Relaxed structures from a DFT study of P on Hf's site in HfO2 (P21/c)

They can include metastable forms and reference structures, such as a clean host or a free molecule. Learned potentials proposed many of the starting structures, and made any amorphous part.

A periodic cell (Hf47O96P, charge +1), relaxed in HSE06:
144
Lattice="-4.2463 10.3485 -5.2284 4.2463 10.3485 5.2284 11.134 -5.1742 -5.2284" pbc="T T T"
Hf 7.716 7.56 -8.991
O 6.052 6.676 -8.183
O 6.707 9.122 -7.731
O 7.002 4.556 -7.133
O 8.482 6.654 -7.065
O 3.377 6.896 -7.062
O 8.546 1.766 -7.032
Hf 5.129 7.938 -6.751
Hf -0.02 7.978 -6.763
Hf 5.098 2.835 -6.625
Hf 7.334 0.231 -6.314
Hf 2.206 5.415 -6.32
P 8.019 5.362 -6.338
Hf 2.23 10.549 -6.313
Hf 7.331 10.564 -6.316
O 9.245 4.43 -6.131
O 9.05 -0.866 -6.037
O 3.874 4.31 -6
O -1.212 9.447 -6.001
O 9.048 9.439 -6.009
O 3.939 9.471 -6.008
O 10.917 -3.841 -5.423
O 5.753 1.245 -5.354
O 10.927 1.313 -5.352
O 0.613 6.51 -5.352
O 10.871 6.506 -5.336
O 0.657 11.671 -5.335
O 5.802 11.71 -5.331
O 10.921 11.667 -5.345
O 5.554 6.647 -5.201
O 1.125 9.022 -5.118
O 6.287 9.077 -5.121
O 11.346 14.21 -4.962
O 6.035 3.678 -4.949
O 7.943 5.852 -4.833
O 8.1 0.924 -4.462
O 2.892 6.035 -4.414
O 2.978 11.235 -4.43
O -2.164 11.253 -4.445
O 8.129 11.271 -4.415
Hf -0.451 10.147 -4.151
Hf 4.684 10.139 -4.155
Hf 9.768 15.454 -4.158
Hf 9.774 -0.211 -4.133
Hf 9.883 4.923 -4.086
Hf 4.669 4.985 -4.137
Hf 9.793 10.139 -4.141
Hf 12.054 2.345 -3.688
Hf 6.878 2.356 -3.672
Hf 6.796 7.546 -3.749
Hf 1.795 7.561 -3.714
Hf 12.035 7.56 -3.712
Hf 1.79 12.711 -3.705
Hf 12.113 12.668 -3.736
Hf 6.97 12.762 -3.673
O 8.61 8.572 -3.493
O 8.538 -1.616 -3.395
O 3.454 3.494 -3.357
O 8.611 3.508 -3.434
O -1.605 8.63 -3.413
O 3.494 8.65 -3.392
O 3.487 13.831 -3.401
O -1.677 13.786 -3.325
O 8.812 13.883 -3.3
O 10.456 6.419 -2.761
O 5.326 1.242 -2.723
O 10.458 1.273 -2.731
O 0.203 6.436 -2.736
O 5.312 6.422 -2.66
O 0.198 11.611 -2.717
O 5.397 11.612 -2.744
O 10.513 11.716 -2.715
O 5.312 16.792 -2.745
O 5.786 -1.254 -2.506
O 0.675 3.925 -2.513
O 10.939 3.92 -2.495
O 0.701 9.096 -2.494
O 5.82 9.055 -2.521
O 10.887 9.125 -2.519
O 0.669 14.246 -2.476
O 5.827 14.274 -2.509
O 5.8 3.909 -2.425
O 7.708 6.736 -2.004
O 2.532 1.672 -1.84
O 7.666 1.701 -1.802
O 12.784 1.711 -1.801
O 2.508 6.879 -1.802
O 12.754 6.906 -1.833
O 2.533 12.043 -1.822
O 7.677 12.09 -1.779
O 2.52 17.217 -1.828
Hf -0.903 2.819 -1.559
Hf -0.805 7.895 -1.573
Hf 9.322 7.958 -1.575
Hf 4.235 2.797 -1.519
Hf 9.363 2.794 -1.514
Hf 4.223 7.961 -1.51
Hf -0.852 13.171 -1.511
Hf 4.25 13.151 -1.538
Hf 1.35 0.218 -1.093
Hf 1.355 5.366 -1.083
Hf 6.457 5.377 -1.079
Hf 11.573 5.407 -1.093
Hf 1.345 10.568 -1.093
Hf 6.458 10.562 -1.095
Hf 1.343 15.732 -1.106
O 8.183 4.27 -0.776
O 13.304 4.331 -0.785
O 8.131 9.408 -0.817
O 3.031 9.459 -0.78
O 3.051 14.629 -0.8
O 3.022 4.244 -0.737
O 9.987 6.505 -0.153
O 4.875 6.491 -0.086
O 4.887 11.663 -0.139
O 0.215 3.836 0.098
O 10.537 3.861 0.131
O 0.219 8.998 0.142
O 5.355 9.018 0.119
O 10.477 9.012 0.09
O 0.242 14.193 0.102
O 5.359 14.175 0.1
O 5.356 3.842 0.155
O 2.08 6.027 0.814
O 7.23 6.096 0.759
O 12.29 6.089 0.761
O 2.061 11.226 0.795
O 7.218 11.232 0.764
O 2.101 16.39 0.782
Hf 3.781 4.932 1.118
Hf 8.931 4.968 1.08
Hf 3.788 10.134 1.093
Hf 8.917 10.119 1.076
Hf 3.834 15.29 1.063
Hf 6.007 7.538 1.532
Hf 11.126 7.588 1.525
Hf 6.04 12.714 1.519
O 2.609 8.64 1.841
O 7.703 8.658 1.829
O 2.6 13.83 1.8
O 4.445 6.412 2.514
O 4.453 11.61 2.466
O 4.908 9.08 2.777
Hf 3.341 7.989 3.745

A periodic cell (Hf47O96P, charge -1), relaxed in HSE06:
144
Lattice="-4.2463 10.3485 -5.2284 4.2463 10.3485 5.2284 11.134 -5.1742 -5.2284" pbc="T T T"
Hf 7.751 7.562 -8.894
O 6.355 6.304 -8.029
O 6.86 9.237 -7.907
O 6.69 3.854 -7.702
O 8.557 1.655 -7.055
O 8.566 6.892 -7.051
O 3.28 7.098 -6.995
P 4.556 8.145 -6.896
Hf -0.027 7.985 -6.752
Hf 5.122 2.8 -6.744
Hf 7.352 0.203 -6.3
Hf 2.21 5.376 -6.29
Hf 7.312 5.446 -6.318
Hf 7.302 10.494 -6.326
Hf 2.155 10.599 -6.332
O 3.947 4.359 -6.062
O 3.873 9.384 -6.074
O 9.041 4.28 -6.019
O -1.208 9.463 -6.026
O 9.073 9.476 -6.029
O 9.008 -0.97 -5.923
O 10.887 -3.842 -5.368
O 10.93 6.508 -5.353
O 0.631 11.688 -5.357
O 5.753 11.687 -5.351
O 5.768 1.291 -5.343
O 10.889 1.313 -5.333
O 0.638 6.513 -5.35
O 10.908 11.686 -5.334
O 5.872 6.372 -5.17
O 6.232 3.783 -5.118
O 1.106 9.029 -5.117
O 6.352 9.162 -4.954
O 8.201 6.143 -4.467
O -2.154 11.242 -4.456
O 2.973 11.216 -4.484
O 8.101 0.882 -4.429
O 2.95 6.052 -4.428
O 8.13 11.279 -4.443
Hf 9.796 4.967 -4.156
Hf 9.868 -0.2 -4.133
Hf 4.714 5.001 -4.145
Hf -0.478 10.139 -4.138
Hf 4.724 10.116 -4.129
Hf 9.792 10.139 -4.144
Hf 9.823 15.307 -4.119
Hf 6.91 2.367 -3.71
Hf 12.029 2.366 -3.682
Hf 6.879 7.548 -3.737
Hf 1.779 7.561 -3.699
Hf 12.028 7.55 -3.698
Hf 1.782 12.703 -3.716
Hf 6.922 12.714 -3.713
Hf 12.016 12.718 -3.686
O 3.497 3.452 -3.432
O 8.597 3.494 -3.399
O -1.647 8.643 -3.398
O 3.487 8.651 -3.411
O 8.627 8.656 -3.401
O -1.587 13.788 -3.43
O 3.49 13.803 -3.415
O 8.607 13.833 -3.392
O 8.522 -1.629 -3.218
O 5.317 1.272 -2.734
O 10.412 1.311 -2.73
O 0.204 6.432 -2.73
O 5.297 6.447 -2.671
O 10.472 6.436 -2.728
O 0.224 11.597 -2.74
O 5.339 11.594 -2.738
O 10.457 11.593 -2.716
O 5.345 16.775 -2.745
O 5.763 -1.232 -2.515
O 0.686 3.923 -2.531
O 5.81 3.935 -2.501
O 10.934 3.931 -2.491
O 0.672 9.09 -2.496
O 10.946 9.087 -2.489
O 0.711 14.263 -2.497
O 5.798 14.272 -2.495
O 5.778 9.087 -2.449
O 2.518 1.715 -1.826
O 7.641 1.693 -1.821
O 12.759 1.698 -1.819
O 2.506 6.901 -1.817
O 7.649 6.865 -1.84
O 12.787 6.863 -1.827
O 2.541 12.034 -1.844
O 7.636 12.064 -1.806
O 2.526 17.218 -1.82
Hf 9.342 7.976 -1.559
Hf -0.884 2.799 -1.53
Hf 4.224 2.826 -1.547
Hf 9.363 2.803 -1.528
Hf -0.901 7.986 -1.519
Hf 4.23 7.973 -1.51
Hf 4.237 13.149 -1.536
Hf -0.885 13.154 -1.533
Hf 1.325 0.229 -1.079
Hf 1.337 5.39 -1.097
Hf 6.453 5.4 -1.083
Hf 11.595 5.39 -1.088
Hf 1.341 10.562 -1.088
Hf 6.453 10.563 -1.085
Hf 1.33 15.733 -1.08
O 3.059 4.321 -0.816
O 8.163 4.289 -0.786
O 13.291 4.296 -0.788
O 3.046 9.471 -0.779
O 8.161 9.462 -0.793
O 3.051 14.629 -0.789
O 4.89 6.515 -0.087
O 10.001 6.497 -0.127
O 4.891 11.696 -0.118
O 0.247 3.835 0.039
O 5.364 3.842 0.112
O 10.494 3.85 0.119
O 0.245 9.008 0.114
O 5.359 9.026 0.141
O 10.472 9.004 0.112
O 0.249 14.199 0.121
O 5.387 14.218 0.095
O 0.236 19.368 0.129
O 2.082 6.057 0.787
O 7.208 6.059 0.8
O 12.332 6.102 0.831
O 2.099 11.249 0.79
O 7.194 11.219 0.802
O 2.091 16.412 0.788
Hf 8.909 4.941 1.079
Hf 3.792 4.951 1.094
Hf 3.792 10.134 1.1
Hf 8.9 10.14 1.081
Hf 3.792 15.319 1.085
Hf 6.006 7.544 1.54
Hf 11.058 7.542 1.469
Hf 6.029 12.733 1.525
O 2.601 8.648 1.83
O 7.724 8.632 1.816
O 2.595 13.848 1.842
O 4.441 6.423 2.515
O 4.455 11.609 2.492
O 4.913 9.087 2.747
Hf 3.329 7.969 3.715

A periodic cell (Hf47O96P, charge +1), relaxed in DD-r2SCAN (22% exact exchange):
144
Lattice="-4.2408 10.328 -5.2028 4.2408 10.328 5.2028 11.0645 -5.164 -5.2028" pbc="T T T"
Hf 7.651 7.545 -8.947
O 5.992 6.66 -8.133
O 6.655 9.104 -7.698
O 6.95 4.543 -7.118
O 8.463 1.787 -6.977
O 8.404 6.652 -7.019
O 3.323 6.902 -7.009
Hf 5.081 7.922 -6.717
Hf -0.039 7.958 -6.727
Hf 5.058 2.825 -6.595
Hf 7.277 0.225 -6.282
Hf 2.174 5.399 -6.288
P 7.955 5.351 -6.313
Hf 2.196 10.525 -6.282
Hf 7.273 10.539 -6.286
O 9.186 4.435 -6.119
O 9.001 -0.843 -6.028
O 3.852 4.317 -5.989
O -1.211 9.446 -5.987
O 8.993 9.434 -5.994
O 3.913 9.472 -5.994
O 10.841 -3.832 -5.389
O 5.701 1.244 -5.322
O 10.849 1.313 -5.32
O 0.588 6.497 -5.319
O 10.792 6.494 -5.306
O 0.63 11.649 -5.305
O 10.842 11.644 -5.313
O 5.75 11.686 -5.299
O 5.509 6.63 -5.182
O 1.109 9.001 -5.096
O 6.243 9.053 -5.099
O 6.004 3.672 -4.935
O 7.878 5.825 -4.807
O 8.034 0.903 -4.425
O 2.854 6.002 -4.375
O -2.179 11.213 -4.408
O 2.934 11.194 -4.389
O 8.062 11.228 -4.377
Hf 9.716 -0.208 -4.113
Hf 9.819 4.917 -4.067
Hf 4.638 4.975 -4.12
Hf -0.46 10.128 -4.129
Hf 4.649 10.121 -4.132
Hf 9.734 10.12 -4.119
Hf 9.711 15.423 -4.129
Hf 11.98 2.343 -3.67
Hf 6.83 2.353 -3.655
Hf 1.773 7.545 -3.695
Hf 6.755 7.528 -3.736
Hf 11.961 7.546 -3.693
Hf 12.037 12.646 -3.714
Hf 1.766 12.688 -3.686
Hf 6.923 12.738 -3.654
O 8.571 8.534 -3.493
O 8.495 -1.63 -3.397
O 3.439 3.466 -3.36
O 8.565 3.487 -3.43
O -1.596 8.594 -3.411
O 3.478 8.614 -3.391
O 3.47 13.786 -3.398
O -1.671 13.744 -3.323
O 8.766 13.835 -3.299
O 5.283 1.238 -2.706
O 10.39 1.268 -2.712
O 0.186 6.418 -2.716
O 10.391 6.4 -2.741
O 0.181 11.585 -2.699
O 5.353 11.587 -2.724
O 10.444 11.684 -2.697
O 5.269 16.755 -2.726
O 5.273 6.407 -2.648
O 5.753 -1.25 -2.497
O 0.67 3.917 -2.505
O 10.882 3.911 -2.487
O 5.79 9.037 -2.511
O 0.693 9.078 -2.485
O 10.832 9.104 -2.51
O 0.661 14.218 -2.468
O 5.795 14.246 -2.5
O 5.768 3.902 -2.42
O 7.657 6.73 -1.985
O 2.497 1.686 -1.814
O 7.608 1.714 -1.778
O 12.7 1.725 -1.777
O 2.476 6.882 -1.777
O 12.672 6.909 -1.806
O 2.498 12.038 -1.794
O 7.621 12.079 -1.754
O 2.485 17.201 -1.798
Hf -0.902 2.808 -1.551
Hf -0.81 7.878 -1.561
Hf 9.274 7.936 -1.566
Hf 4.208 2.787 -1.512
Hf 9.312 2.784 -1.504
Hf 4.198 7.942 -1.502
Hf -0.855 13.14 -1.504
Hf 4.224 13.12 -1.529
Hf 1.336 0.212 -1.086
Hf 1.34 5.352 -1.078
Hf 6.418 5.361 -1.073
Hf 11.513 5.39 -1.087
Hf 1.33 10.543 -1.087
Hf 6.42 10.536 -1.089
Hf 1.329 15.697 -1.098
O 8.149 4.275 -0.783
O 13.25 4.337 -0.794
O 8.099 9.401 -0.827
O 3.025 9.458 -0.792
O 3.044 14.619 -0.811
O 3.016 4.254 -0.75
O 4.842 6.479 -0.082
O 9.933 6.493 -0.146
O 4.854 11.641 -0.132
O 0.218 3.826 0.092
O 5.333 3.831 0.15
O 10.489 3.848 0.126
O 0.218 8.98 0.136
O 5.333 8.996 0.115
O 10.431 8.992 0.085
O 5.338 14.144 0.096
O 0.245 14.161 0.098
O 0.218 19.344 0.26
O 2.056 5.998 0.826
O 7.183 6.067 0.772
O 12.219 6.054 0.778
O 2.035 11.182 0.81
O 7.169 11.189 0.777
O 2.075 16.338 0.801
Hf 3.765 4.926 1.112
Hf 8.889 4.959 1.077
Hf 3.771 10.116 1.089
Hf 8.875 10.1 1.073
Hf 3.817 15.262 1.06
Hf 5.977 7.526 1.527
Hf 11.073 7.573 1.517
Hf 6.01 12.69 1.511
O 2.613 8.603 1.816
O 7.681 8.62 1.807
O 2.605 13.78 1.774
O 4.421 6.397 2.507
O 4.428 11.584 2.461
O 4.896 9.062 2.758
Hf 3.336 7.968 3.728

A periodic cell (Hf47O96P, charge -1), relaxed in DD-r2SCAN (22% exact exchange):
144
Lattice="-4.2408 10.328 -5.2028 4.2408 10.328 5.2028 11.0645 -5.164 -5.2028" pbc="T T T"
Hf 7.683 7.549 -8.849
O 6.293 6.29 -7.986
O 6.808 9.221 -7.868
O 6.64 3.847 -7.669
O 8.483 1.667 -7.007
O 8.491 6.895 -7
O 3.231 7.099 -6.946
P 4.51 8.128 -6.861
Hf 5.077 2.792 -6.711
Hf -0.045 7.965 -6.719
Hf 7.294 0.2 -6.27
Hf 2.181 5.363 -6.262
Hf 7.253 5.431 -6.287
Hf 7.248 10.473 -6.296
Hf 2.123 10.575 -6.301
O 3.923 4.37 -6.05
O 3.847 9.381 -6.059
O 8.992 4.287 -6.005
O -1.206 9.465 -6.016
O 9.025 9.477 -6.015
O 8.955 -0.954 -5.908
O 10.811 -3.833 -5.337
O 5.717 1.293 -5.312
O 10.814 1.312 -5.305
O 0.613 6.501 -5.32
O 10.853 6.496 -5.322
O 0.605 11.666 -5.326
O 5.702 11.665 -5.32
O 10.832 11.665 -5.304
O 6.193 3.777 -5.098
O 5.822 6.362 -5.144
O 1.092 9.009 -5.097
O 6.311 9.142 -4.936
O 8.035 0.864 -4.393
O 2.909 6.022 -4.391
O 8.133 6.111 -4.426
O -2.169 11.202 -4.419
O 2.934 11.178 -4.448
O 8.065 11.241 -4.404
Hf 9.805 -0.198 -4.111
Hf 4.677 4.994 -4.123
Hf 9.738 4.959 -4.135
Hf -0.487 10.122 -4.118
Hf 4.688 10.097 -4.109
Hf 9.733 10.121 -4.123
Hf 9.763 15.279 -4.099
Hf 6.863 2.366 -3.692
Hf 11.958 2.365 -3.666
Hf 1.756 7.549 -3.682
Hf 6.831 7.536 -3.721
Hf 11.956 7.538 -3.681
Hf 1.76 12.682 -3.698
Hf 6.873 12.693 -3.694
Hf 11.944 12.695 -3.67
O 3.483 3.424 -3.434
O 8.557 3.469 -3.397
O -1.637 8.607 -3.4
O 3.471 8.616 -3.409
O 8.586 8.621 -3.401
O -1.579 13.743 -3.43
O 3.476 13.757 -3.416
O 8.566 13.789 -3.391
O 8.48 -1.64 -3.211
O 5.276 1.268 -2.715
O 10.348 1.305 -2.713
O 0.188 6.417 -2.714
O 5.256 6.43 -2.655
O 10.406 6.421 -2.71
O 0.207 11.572 -2.722
O 5.298 11.568 -2.72
O 10.39 11.569 -2.697
O 5.305 16.741 -2.726
O 5.734 -1.227 -2.508
O 0.681 3.917 -2.523
O 5.78 3.927 -2.493
O 10.879 3.924 -2.484
O 0.666 9.074 -2.489
O 10.89 9.071 -2.482
O 0.705 14.236 -2.491
O 5.768 14.246 -2.489
O 5.748 9.069 -2.442
O 2.486 1.732 -1.801
O 7.587 1.706 -1.797
O 12.679 1.712 -1.796
O 2.473 6.906 -1.792
O 7.591 6.871 -1.813
O 12.706 6.866 -1.804
O 2.509 12.028 -1.819
O 7.577 12.061 -1.778
O 2.494 17.203 -1.794
Hf 9.292 7.957 -1.552
Hf -0.884 2.79 -1.523
Hf 4.199 2.816 -1.538
Hf 9.313 2.794 -1.519
Hf -0.9 7.967 -1.513
Hf 4.205 7.954 -1.501
Hf -0.885 13.124 -1.525
Hf 4.213 13.119 -1.529
Hf 1.314 0.226 -1.074
Hf 1.325 5.376 -1.093
Hf 6.415 5.386 -1.078
Hf 11.532 5.376 -1.083
Hf 1.329 10.537 -1.084
Hf 6.415 10.538 -1.08
Hf 1.318 15.699 -1.076
O 3.055 4.331 -0.83
O 8.132 4.299 -0.798
O 13.235 4.304 -0.8
O 3.042 9.471 -0.793
O 8.132 9.464 -0.807
O 3.046 14.618 -0.804
O 4.858 6.503 -0.083
O 9.944 6.486 -0.122
O 4.859 11.674 -0.113
O 0.25 3.825 0.037
O 5.343 3.832 0.107
O 10.448 3.841 0.114
O 0.251 8.988 0.108
O 5.338 9.005 0.135
O 10.425 8.985 0.106
O 0.253 14.168 0.115
O 5.366 14.186 0.089
O 0.241 19.329 0.123
O 2.061 6.027 0.797
O 7.16 6.026 0.813
O 12.263 6.076 0.841
O 2.076 11.207 0.801
O 7.144 11.175 0.816
O 2.069 16.36 0.799
Hf 3.776 4.944 1.089
Hf 8.869 4.935 1.074
Hf 3.778 10.117 1.094
Hf 8.86 10.124 1.076
Hf 3.778 15.291 1.079
Hf 5.979 7.532 1.532
Hf 11.005 7.53 1.462
Hf 6.002 12.71 1.515
O 2.607 8.612 1.804
O 7.707 8.593 1.788
O 2.6 13.802 1.815
O 4.419 6.408 2.507
O 4.434 11.584 2.483
O 4.904 9.071 2.728
Hf 3.325 7.95 3.697

A periodic cell (Hf47O96P, charge +1), relaxed in r2SCAN:
144
Lattice="-4.2421 10.3633 -5.2226 4.2421 10.3633 5.2226 11.0983 -5.1817 -5.2226" pbc="T T T"
Hf 7.68 7.566 -8.983
O 6.014 6.684 -8.166
O 6.686 9.136 -7.726
O 6.968 4.558 -7.149
O 8.495 1.795 -7.001
O 8.433 6.679 -7.045
O 3.344 6.926 -7.033
Hf -0.027 7.99 -6.751
Hf 5.107 7.953 -6.741
Hf 5.082 2.841 -6.622
Hf 7.301 0.232 -6.309
Hf 2.188 5.423 -6.314
P 7.978 5.37 -6.334
Hf 2.21 10.566 -6.307
Hf 7.298 10.58 -6.312
O 9.03 -0.845 -6.054
O 9.215 4.446 -6.139
O 3.87 4.335 -6.013
O -1.205 9.479 -6.013
O 3.931 9.505 -6.02
O 9.022 9.467 -6.02
O 10.871 -3.845 -5.412
O 5.719 1.249 -5.345
O 10.879 1.317 -5.342
O 0.594 6.52 -5.341
O 10.824 6.517 -5.328
O 0.637 11.689 -5.328
O 5.768 11.727 -5.321
O 10.872 11.684 -5.336
O 5.528 6.651 -5.205
O 1.123 9.031 -5.114
O 6.27 9.083 -5.117
O 6.031 3.686 -4.952
O 7.905 5.848 -4.816
O 8.061 0.906 -4.44
O 2.869 6.023 -4.39
O -2.176 11.25 -4.423
O 2.95 11.231 -4.403
O 8.088 11.266 -4.389
Hf 9.746 -0.214 -4.127
Hf 9.852 4.927 -4.081
Hf 4.657 4.987 -4.132
Hf 9.764 10.15 -4.134
Hf -0.454 10.158 -4.143
Hf 4.668 10.15 -4.147
Hf 9.742 15.471 -4.142
Hf 6.774 7.551 -3.751
Hf 12.013 2.345 -3.684
Hf 6.852 2.355 -3.67
Hf 1.781 7.567 -3.711
Hf 11.993 7.566 -3.71
Hf 1.775 12.726 -3.702
Hf 12.069 12.684 -3.729
Hf 6.943 12.777 -3.67
O 8.595 8.563 -3.509
O 8.518 -1.636 -3.413
O 3.451 3.477 -3.375
O 8.589 3.498 -3.444
O -1.597 8.625 -3.426
O 3.489 8.642 -3.407
O 3.483 13.831 -3.414
O -1.671 13.791 -3.338
O 8.788 13.882 -3.314
O 10.415 6.421 -2.754
O 5.297 1.242 -2.718
O 10.414 1.271 -2.724
O 0.186 6.44 -2.729
O 5.285 6.428 -2.661
O 0.182 11.624 -2.712
O 5.368 11.625 -2.738
O 10.469 11.722 -2.71
O 5.282 16.812 -2.738
O 5.775 -1.253 -2.505
O 0.679 3.931 -2.512
O 10.916 3.924 -2.493
O 0.702 9.11 -2.493
O 5.81 9.069 -2.52
O 10.864 9.136 -2.517
O 0.671 14.266 -2.474
O 5.816 14.296 -2.506
O 5.788 3.917 -2.428
O 7.675 6.759 -1.986
O 2.508 1.693 -1.819
O 7.629 1.722 -1.781
O 12.734 1.731 -1.78
O 2.486 6.905 -1.782
O 12.705 6.934 -1.811
O 2.509 12.079 -1.799
O 7.642 12.123 -1.755
O 2.496 17.261 -1.803
Hf -0.901 2.823 -1.556
Hf -0.806 7.907 -1.566
Hf 9.3 7.97 -1.571
Hf 4.223 2.802 -1.516
Hf 9.338 2.799 -1.507
Hf 4.212 7.974 -1.507
Hf -0.852 13.19 -1.508
Hf 4.238 13.17 -1.533
Hf 1.339 0.218 -1.093
Hf 1.343 5.375 -1.084
Hf 6.434 5.385 -1.078
Hf 11.539 5.414 -1.092
Hf 1.334 10.584 -1.093
Hf 6.434 10.577 -1.095
Hf 1.332 15.756 -1.105
O 3.023 4.269 -0.756
O 8.169 4.292 -0.789
O 13.28 4.354 -0.799
O 8.118 9.436 -0.834
O 3.032 9.49 -0.798
O 3.051 14.67 -0.816
O 4.85 6.502 -0.085
O 9.952 6.517 -0.148
O 4.862 11.681 -0.136
O 0.221 3.839 0.094
O 10.517 3.861 0.129
O 0.223 9.009 0.138
O 5.349 9.027 0.117
O 10.458 9.023 0.087
O 0.25 14.21 0.101
O 5.354 14.192 0.099
O 5.349 3.843 0.153
O 0.22 19.409 0.262
O 2.061 6.017 0.832
O 7.198 6.084 0.779
O 12.247 6.074 0.782
O 2.042 11.219 0.815
O 7.186 11.226 0.783
O 2.081 16.394 0.804
Hf 3.773 4.936 1.119
Hf 8.91 4.971 1.083
Hf 3.78 10.145 1.095
Hf 8.896 10.13 1.078
Hf 3.826 15.309 1.065
Hf 5.988 7.547 1.53
Hf 11.093 7.595 1.521
Hf 6.021 12.728 1.515
O 2.614 8.632 1.821
O 7.696 8.649 1.81
O 2.607 13.826 1.777
O 4.424 6.418 2.513
O 4.432 11.622 2.468
O 4.906 9.093 2.771
Hf 3.339 8.001 3.745

A periodic cell (Hf47O96P, charge -1), relaxed in r2SCAN:
144
Lattice="-4.2421 10.3633 -5.2226 4.2421 10.3633 5.2226 11.0983 -5.1817 -5.2226" pbc="T T T"
Hf 7.713 7.57 -8.886
O 6.312 6.316 -8.015
O 6.838 9.249 -7.893
O 6.671 3.863 -7.697
O 8.514 1.676 -7.03
O 8.52 6.92 -7.024
O 3.252 7.116 -6.973
P 4.542 8.156 -6.887
Hf 5.101 2.807 -6.735
Hf -0.032 7.997 -6.743
Hf 7.319 0.207 -6.296
Hf 2.194 5.384 -6.287
Hf 7.279 5.453 -6.313
Hf 7.272 10.513 -6.322
Hf 2.136 10.615 -6.326
O 3.941 4.384 -6.075
O 3.868 9.418 -6.082
O 9.021 4.304 -6.031
O -1.201 9.498 -6.041
O 9.053 9.51 -6.04
O 8.987 -0.952 -5.938
O 10.842 -3.845 -5.358
O 5.735 1.298 -5.335
O 10.843 1.318 -5.326
O 0.62 6.524 -5.342
O 10.883 6.52 -5.345
O 0.611 11.706 -5.349
O 5.721 11.705 -5.341
O 10.862 11.706 -5.326
O 5.837 6.388 -5.171
O 6.22 3.79 -5.115
O 1.106 9.039 -5.114
O 6.337 9.17 -4.955
O 2.949 11.216 -4.461
O 8.062 0.867 -4.407
O 2.925 6.042 -4.405
O 8.158 6.129 -4.44
O -2.166 11.24 -4.432
O 8.092 11.277 -4.417
Hf 9.836 -0.203 -4.126
Hf 4.698 5.007 -4.137
Hf 9.768 4.971 -4.149
Hf 4.708 10.127 -4.123
Hf -0.479 10.152 -4.132
Hf 9.765 10.151 -4.137
Hf 9.792 15.326 -4.113
Hf 6.883 2.368 -3.707
Hf 11.989 2.367 -3.681
Hf 1.765 7.57 -3.698
Hf 6.851 7.558 -3.736
Hf 11.988 7.559 -3.697
Hf 1.768 12.719 -3.715
Hf 6.893 12.73 -3.71
Hf 11.976 12.735 -3.686
O 3.495 3.437 -3.45
O 8.581 3.479 -3.413
O -1.637 8.636 -3.415
O 3.484 8.645 -3.425
O 8.611 8.648 -3.417
O -1.58 13.791 -3.445
O 3.488 13.803 -3.431
O 8.59 13.835 -3.407
O 8.506 -1.647 -3.235
O 5.288 1.272 -2.729
O 10.372 1.307 -2.724
O 0.189 6.439 -2.726
O 10.431 6.442 -2.723
O 5.269 6.453 -2.669
O 0.208 11.611 -2.734
O 5.311 11.607 -2.731
O 10.414 11.609 -2.71
O 5.316 16.797 -2.739
O 5.754 -1.231 -2.515
O 0.69 3.931 -2.529
O 5.801 3.943 -2.501
O 10.911 3.938 -2.491
O 0.676 9.106 -2.496
O 10.923 9.104 -2.49
O 0.713 14.286 -2.499
O 5.788 14.295 -2.496
O 5.769 9.101 -2.449
O 2.496 1.738 -1.805
O 7.608 1.713 -1.801
O 12.712 1.718 -1.799
O 2.484 6.93 -1.796
O 7.613 6.896 -1.818
O 12.739 6.891 -1.807
O 2.518 12.071 -1.822
O 7.599 12.103 -1.782
O 2.503 17.263 -1.798
Hf 9.318 7.99 -1.556
Hf -0.882 2.805 -1.528
Hf 4.213 2.831 -1.543
Hf 9.339 2.808 -1.523
Hf -0.898 7.999 -1.516
Hf 4.219 7.987 -1.505
Hf -0.883 13.175 -1.53
Hf 4.226 13.169 -1.532
Hf 1.317 0.232 -1.08
Hf 1.327 5.399 -1.099
Hf 6.431 5.409 -1.084
Hf 11.558 5.4 -1.09
Hf 1.331 10.578 -1.089
Hf 6.43 10.58 -1.085
Hf 1.321 15.758 -1.082
O 3.061 4.346 -0.835
O 8.151 4.314 -0.804
O 13.265 4.32 -0.806
O 3.049 9.504 -0.798
O 8.151 9.497 -0.813
O 3.053 14.67 -0.81
O 4.866 6.526 -0.086
O 9.962 6.508 -0.125
O 4.867 11.715 -0.115
O 0.255 3.838 0.04
O 5.359 3.844 0.109
O 10.476 3.852 0.116
O 0.255 9.018 0.111
O 5.354 9.035 0.137
O 10.453 9.015 0.108
O 0.257 14.216 0.117
O 5.381 14.234 0.092
O 0.244 19.395 0.125
O 2.066 6.047 0.804
O 7.176 6.046 0.819
O 12.291 6.095 0.845
O 2.08 11.244 0.808
O 7.161 11.213 0.822
O 2.073 16.416 0.806
Hf 8.889 4.946 1.08
Hf 3.785 4.955 1.095
Hf 3.786 10.147 1.1
Hf 8.88 10.153 1.082
Hf 3.786 15.339 1.085
Hf 11.026 7.549 1.466
Hf 5.989 7.553 1.536
Hf 6.012 12.75 1.52
O 2.608 8.64 1.808
O 7.72 8.622 1.793
O 2.603 13.846 1.818
O 4.422 6.429 2.514
O 4.436 11.623 2.492
O 4.914 9.102 2.741
Hf 3.328 7.982 3.713
